Relaxed crystal structures

ZnAlSbS (R3m), relaxed in r2SCAN+rVV10:
{"group": "R3m", "cell": {"a": 4.131, "c": 19.791}, "sites": [["Zn", "3a", 0, 0, 0], ["Al", "3a", 0, 0, 0.4864], ["Sb", "3a", 0, 0, 0.8694], ["S", "3a", 0, 0, 0.3704]]}

Ba2CuSbF2 (R3m), relaxed in r2SCAN+rVV10:
{"group": "R3m", "cell": {"a": 4.447, "c": 25.576}, "sites": [["Ba", "3a", 0, 0, 0.0972], ["Ba", "3a", 0, 0, 0.9046], ["Cu", "3a", 0, 0, 0.3371], ["Sb", "3a", 0, 0, 0.6661], ["F", "3a", 0, 0, 0.2016], ["F", "3a", 0, 0, 0.8028]]}

Sr2CuSbI2 (R3m), relaxed in r2SCAN+rVV10:
{"group": "R3m", "cell": {"a": 4.517, "c": 35.406}, "sites": [["Sr", "3a", 0, 0, 0.0606], ["Sr", "3a", 0, 0, 0.9338], ["Cu", "3a", 0, 0, 0.3311], ["Sb", "3a", 0, 0, 0.6628], ["I", "3a", 0, 0, 0.2129], ["I", "3a", 0, 0, 0.7832]]}

Ba2CuSbI2 (R3m), relaxed in r2SCAN+rVV10:
{"group": "R3m", "cell": {"a": 4.702, "c": 36.184}, "sites": [["Ba", "3a", 0, 0, 0.0636], ["Ba", "3a", 0, 0, 0.9341], ["Cu", "3a", 0, 0, 0.3322], ["Sb", "3a", 0, 0, 0.6655], ["I", "3a", 0, 0, 0.2114], ["I", "3a", 0, 0, 0.4529]]}

Sr2CuSbI2 (R3m), relaxed in r2SCAN+rVV10:
{"group": "R3m", "cell": {"a": 4.552, "c": 34.768}, "sites": [["Sr", "3a", 0, 0, 0.063], ["Sr", "3a", 0, 0, 0.9366], ["Cu", "3a", 0, 0, 0.3331], ["Sb", "3a", 0, 0, 0.6664], ["I", "3a", 0, 0, 0.2152], ["I", "3a", 0, 0, 0.4511]]}

Sr2CuSbBr2 (R3m), relaxed in r2SCAN+rVV10:
{"group": "R3m", "cell": {"a": 4.508, "c": 31.51}, "sites": [["Sr", "3a", 0, 0, 0.0699], ["Sr", "3a", 0, 0, 0.9293], ["Cu", "3a", 0, 0, 0.3328], ["Sb", "3a", 0, 0, 0.6661], ["Br", "3a", 0, 0, 0.2126], ["Br", "3a", 0, 0, 0.4527]]}

Ba3LaSbSe3 (P4/mmm), relaxed in r2SCAN+rVV10:
{"group": "P4/mmm", "cell": {"a": 4.647, "c": 13.24}, "sites": [["La", "1a", 0, 0, 0], ["Sb", "1c", 0.5, 0.5, 0], ["Se", "2g", 0, 0, 0.2431], ["Ba", "2h", 0.5, 0.5, 0.2531], ["Ba", "1b", 0, 0, 0.5], ["Se", "1d", 0.5, 0.5, 0.5]]}

Sr3ScSbSe3 (P4/mmm), relaxed in r2SCAN+rVV10:
{"group": "P4/mmm", "cell": {"a": 4.324, "c": 12.428}, "sites": [["Sc", "1a", 0, 0, 0], ["Sb", "1c", 0.5, 0.5, 0], ["Se", "2g", 0, 0, 0.2395], ["Sr", "2h", 0.5, 0.5, 0.2522], ["Sr", "1b", 0, 0, 0.5], ["Se", "1d", 0.5, 0.5, 0.5]]}

Sr3LaSbTe3 (P4/mmm), relaxed in r2SCAN+rVV10:
{"group": "P4/mmm", "cell": {"a": 4.677, "c": 13.296}, "sites": [["La", "1a", 0, 0, 0], ["Sb", "1c", 0.5, 0.5, 0], ["Te", "2g", 0, 0, 0.2487], ["Sr", "2h", 0.5, 0.5, 0.2486], ["Sr", "1b", 0, 0, 0.5], ["Te", "1d", 0.5, 0.5, 0.5]]}

Sr3YSbTe3 (P4/mmm), relaxed in r2SCAN+rVV10:
{"group": "P4/mmm", "cell": {"a": 4.609, "c": 13.125}, "sites": [["Y", "1a", 0, 0, 0], ["Sb", "1c", 0.5, 0.5, 0], ["Te", "2g", 0, 0, 0.2424], ["Sr", "2h", 0.5, 0.5, 0.2461], ["Sr", "1b", 0, 0, 0.5], ["Te", "1d", 0.5, 0.5, 0.5]]}
